Relaxed surfaces of Mn5Si3 (P63/mcm)

Miller indices refer to the conventional cell with roughly a = 6.9 Å, c = 4.8 Å. A slab's termination, or an adsorbate's site, needn't be the most stable one. Unless it was free, the lattice is the bulk crystal's, which may come from another functional.

A (0001) slab (30 Mn and 18 Si atoms, net moment 89.2 μB), relaxed in r2SCAN with the first 16 atoms held:
48
Lattice="6.9611 0 0 -3.4805 6.0285 0 0 0 27.5413" pbc="T T F"
Mn 3.481 2.009 11.962
Mn 0 4.019 11.962
Si 2.785 0 13.168
Mn 5.271 0 13.168
Mn 0.845 1.464 13.168
Si -1.393 2.412 13.168
Si 2.088 3.616 13.168
Mn -2.635 4.564 13.168
Mn 3.481 2.009 14.373
Mn 0 4.019 14.373
Mn 1.691 0 15.579
Si 4.176 0 15.579
Mn -0.845 1.464 15.579
Si 1.393 2.412 15.579
Si -2.088 3.616 15.579
Mn 2.635 4.564 15.579
Mn 3.481 2.009 6.965
Mn 0 4.019 6.965
Si 2.731 0 8.198
Si -1.365 2.365 8.198
Si 2.115 3.664 8.198
Mn 5.185 0 8.49
Mn 0.888 1.538 8.49
Mn -2.592 4.49 8.49
Mn 3.481 2.009 9.519
Mn 0 4.019 9.519
Mn 1.713 0 10.741
Mn -0.857 1.484 10.741
Mn 2.624 4.545 10.741
Si 4.178 0 10.794
Si 1.392 2.41 10.794
Si -2.089 3.618 10.794
Mn 3.481 2.009 16.812
Mn 0 4.019 16.812
Mn 5.279 0 17.905
Mn 0.841 1.457 17.905
Mn -2.639 4.571 17.905
Si 2.806 0 17.958
Si -1.403 2.43 17.958
Si 2.078 3.599 17.958
Mn 3.481 2.009 19.326
Mn 0 4.019 19.326
Mn 1.721 0 20.213
Mn -0.86 1.49 20.213
Mn 2.62 4.538 20.213
Si 4.208 0 20.334
Si 1.377 2.384 20.334
Si -2.104 3.644 20.334

A (0001) slab (30 Mn and 18 Si atoms, net moment 88.4 μB), relaxed in r2SCAN:
48
Lattice="6.9611 0 0 -3.4805 6.0285 0 0 0 28.7469" pbc="T T F"
Mn 0 4.019 7.134
Si 2.752 0.021 8.321
Si 5.566 2.373 8.321
Si 2.123 3.634 8.321
Mn 0.848 1.514 8.522
Mn -2.593 4.537 8.522
Mn 1.745 6.006 8.522
Mn 3.481 2.009 9.415
Mn 0 4.019 9.552
Si 4.162 0.01 10.799
Mn -0.843 1.469 10.798
Si 1.408 2.419 10.799
Si 4.871 3.599 10.799
Mn 2.63 4.564 10.798
Mn -1.787 6.024 10.798
Mn 3.481 2.009 11.938
Mn 0 4.019 11.964
Si 2.789 0.002 13.174
Mn 5.275 0.003 13.177
Mn 0.846 1.459 13.177
Si 5.565 2.414 13.174
Si 2.088 3.612 13.174
Mn 4.321 4.566 13.177
Mn 3.481 2.009 14.363
Mn 0 4.019 14.384
Mn -0.841 1.462 15.57
Si 1.393 2.417 15.573
Si -2.084 3.614 15.573
Mn 2.635 4.569 15.57
Mn -1.794 6.026 15.57
Si 0.691 6.026 15.573
Mn 3.481 2.009 16.783
Mn 0 4.019 16.809
Mn 5.267 0.004 17.949
Mn 0.85 1.465 17.949
Si -1.39 2.429 17.947
Si 2.072 3.61 17.947
Mn 4.324 4.56 17.949
Si -0.682 6.018 17.947
Mn 3.481 2.009 19.195
Mn 0 4.019 19.332
Mn 1.735 0.022 20.225
Mn 6.074 1.492 20.225
Mn 2.632 4.514 20.225
Si 1.358 2.394 20.426
Si -2.086 3.655 20.426
Si 0.728 6.007 20.426
Mn 3.481 2.009 21.613

A (10-12) slab (50 Mn and 30 Si atoms, net moment 152.9 μB), relaxed in r2SCAN:
80
Lattice="6.9611 0 0 0 12.9855 0 0 0 25.0264" pbc="T T F"
Si 1.4 0.942 7.202
Si 2.08 7.435 7.202
Mn 6.819 2.765 7.527
Mn 3.623 9.258 7.527
Mn 6.205 0.038 7.723
Mn 4.236 6.531 7.723
Si 6.191 5.129 7.954
Si 4.251 11.622 7.954
Mn 1.702 5.231 8.192
Mn 1.779 11.724 8.192
Mn 3.556 0.927 8.256
Mn 6.886 7.42 8.256
Si 2.095 2.889 8.798
Mn 4.335 3.799 8.766
Si 1.386 9.382 8.798
Mn 6.106 10.291 8.766
Si 5.572 1.782 9.393
Si 4.869 8.275 9.393
Mn 0.858 0.961 9.838
Mn 2.622 7.454 9.838
Mn 0.013 3.734 9.855
Mn 3.468 10.227 9.855
Si 0.687 6.07 10.327
Mn 5.187 6.05 10.343
Mn 5.255 12.543 10.343
Si 2.794 12.562 10.327
Mn 3.477 1.876 10.61
Mn 0.004 8.368 10.61
Mn 2.643 4.702 10.836
Mn 0.837 11.194 10.836
Si 4.885 3.81 11.215
Si 5.557 10.303 11.215
Si 1.394 2.704 11.626
Si 2.087 9.196 11.626
Mn 6.115 1.799 11.966
Mn 4.326 8.292 11.966
Mn 0.009 4.624 12.142
Mn 3.471 11.116 12.142
Mn 1.677 0.448 12.513
Si 4.159 0.448 12.513
Mn 1.804 6.94 12.513
Si 6.282 6.94 12.513
Mn 3.471 2.765 12.884
Mn 0.009 9.257 12.884
Mn 4.326 5.589 13.06
Mn 6.115 12.082 13.06
Si 2.087 4.685 13.401
Si 1.394 11.177 13.401
Si 5.557 3.578 13.811
Si 4.885 10.071 13.811
Mn 0.837 2.687 14.191
Mn 2.643 9.179 14.191
Mn 0.004 5.513 14.417
Mn 3.477 12.005 14.417
Si 2.794 1.318 14.699
Mn 5.255 1.338 14.683
Si 0.687 7.811 14.699
Mn 5.187 7.831 14.683
Mn 3.468 3.654 15.172
Mn 2.622 6.427 15.189
Mn 0.013 10.147 15.172
Mn 0.858 12.92 15.189
Si 4.869 5.606 15.633
Si 5.572 12.098 15.633
Si 1.386 4.499 16.228
Si 2.095 10.992 16.228
Mn 6.106 3.589 16.26
Mn 4.335 10.082 16.26
Mn 1.779 2.157 16.834
Mn 6.886 6.461 16.77
Mn 1.702 8.65 16.834
Mn 3.556 12.953 16.77
Si 4.251 2.259 17.073
Si 6.191 8.752 17.073
Mn 6.205 0.857 17.303
Mn 4.236 7.35 17.303
Mn 3.623 4.623 17.499
Mn 6.819 11.116 17.499
Si 2.08 6.446 17.825
Si 1.4 12.938 17.825

A (11-22) slab (60 Mn and 36 Si atoms, net moment 179.5 μB), relaxed in r2SCAN:
96
Lattice="8.4682 0 0 0 12.0569 0 0 0 25.3802" pbc="T T F"
Si 0.313 0 7.24
Mn 4.486 1.444 7.393
Mn 4.486 10.613 7.393
Si 8.137 3.653 7.518
Si 8.137 8.404 7.518
Mn 1.41 2.07 7.61
Mn 5.707 4.039 7.611
Mn 5.707 8.018 7.611
Mn 1.41 9.987 7.61
Si 3.33 3.598 7.875
Mn 7.921 6.028 7.909
Si 3.33 8.459 7.875
Mn 3.554 6.028 8.004
Si 2.7 0 8.217
Mn 7.189 1.474 8.338
Mn 7.189 10.583 8.338
Si 5.812 6.028 9.112
Mn 1.476 4.534 9.198
Mn 1.476 7.523 9.198
Si 5.3 2.413 9.54
Si 5.3 9.644 9.54
Mn 5.042 0 9.724
Mn 2.842 1.995 9.681
Mn 7.08 4.034 9.725
Mn 7.08 8.023 9.725
Mn 2.842 10.062 9.681
Mn 0.74 0 9.817
Si 0.465 2.419 9.938
Si 0.465 9.638 9.938
Mn 4.264 4.526 10.269
Mn 4.264 7.531 10.269
Si 8.398 6.028 10.352
Si 2.982 0 11.101
Mn 7.095 1.464 11.208
Mn 7.095 10.593 11.208
Si 2.391 3.615 11.486
Si 2.391 8.442 11.486
Mn 4.21 2.011 11.689
Mn 8.463 4.021 11.705
Mn 2.187 6.028 11.667
Mn 6.316 6.028 11.728
Mn 8.463 8.036 11.705
Mn 4.21 10.046 11.689
Si 6.066 3.615 11.907
Si 6.066 8.442 11.907
Mn 1.393 1.467 12.216
Mn 1.393 10.59 12.216
Si 5.482 0 12.291
Si 0.125 6.028 13.089
Mn 4.214 4.562 13.164
Mn 4.214 7.495 13.164
Si 8.009 2.414 13.473
Si 8.009 9.643 13.473
Mn 3.42 0 13.713
Mn 7.76 0 13.653
Mn 5.612 2.007 13.675
Mn 1.397 4.017 13.691
Mn 1.397 8.039 13.691
Mn 5.612 10.05 13.675
Si 3.217 2.413 13.894
Si 3.217 9.644 13.894
Mn 6.981 4.564 14.172
Mn 6.981 7.493 14.172
Si 2.625 6.028 14.279
Si 5.677 0 15.028
Mn 1.343 1.502 15.112
Mn 1.343 10.555 15.112
Si 5.142 3.61 15.443
Si 5.142 8.447 15.443
Mn 4.868 6.028 15.564
Mn 6.995 1.994 15.656
Mn 2.765 4.033 15.699
Mn 0.566 6.028 15.656
Mn 2.765 8.024 15.699
Mn 6.995 10.063 15.656
Si 0.307 3.616 15.84
Si 0.307 8.441 15.84
Mn 4.131 1.495 16.182
Mn 4.131 10.562 16.182
Si 8.264 0 16.268
Mn 6.886 4.554 17.043
Mn 6.886 7.503 17.043
Si 2.907 6.028 17.164
Mn 2.053 0 17.376
Mn 6.154 0 17.472
Si 2.277 2.431 17.505
Si 2.277 9.626 17.505
Mn 8.368 1.99 17.77
Mn 4.197 3.958 17.77
Mn 4.197 8.099 17.77
Mn 8.368 10.067 17.77
Si 5.938 2.376 17.863
Si 5.938 9.681 17.863
Mn 1.121 4.585 17.987
Mn 1.121 7.472 17.987
Si 5.294 6.028 18.141

A (10-10) slab (20 Mn and 12 Si atoms, net moment 59.9 μB), relaxed in r2SCAN:
32
Lattice="4.8223 0 0 0 6.9611 0 0 0 25.1327" pbc="T T F"
Si 3.617 1.439 7.094
Si 1.206 5.522 7.094
Mn 0 3.481 7.566
Mn 2.411 3.481 7.566
Mn 1.206 0.862 7.937
Mn 3.617 6.099 7.937
Si 1.206 2.745 9.545
Si 3.617 4.216 9.545
Mn 3.617 1.698 9.57
Mn 1.206 5.263 9.57
Mn 1.206 0.839 11.026
Mn 3.617 6.123 11.026
Mn 0 3.481 11.56
Mn 2.411 3.481 11.56
Si 3.617 1.39 11.965
Si 1.206 5.571 11.965
Si 1.206 2.09 13.167
Si 3.617 4.871 13.167
Mn 0 0 13.573
Mn 2.411 0 13.573
Mn 3.617 2.642 14.107
Mn 1.206 4.319 14.107
Si 3.617 0.735 15.587
Mn 1.206 1.782 15.563
Mn 3.617 5.179 15.563
Si 1.206 6.226 15.587
Mn 3.617 2.619 17.196
Mn 1.206 4.342 17.196
Mn 0 0 17.566
Mn 2.411 0 17.566
Si 1.206 2.041 18.039
Si 3.617 4.92 18.039
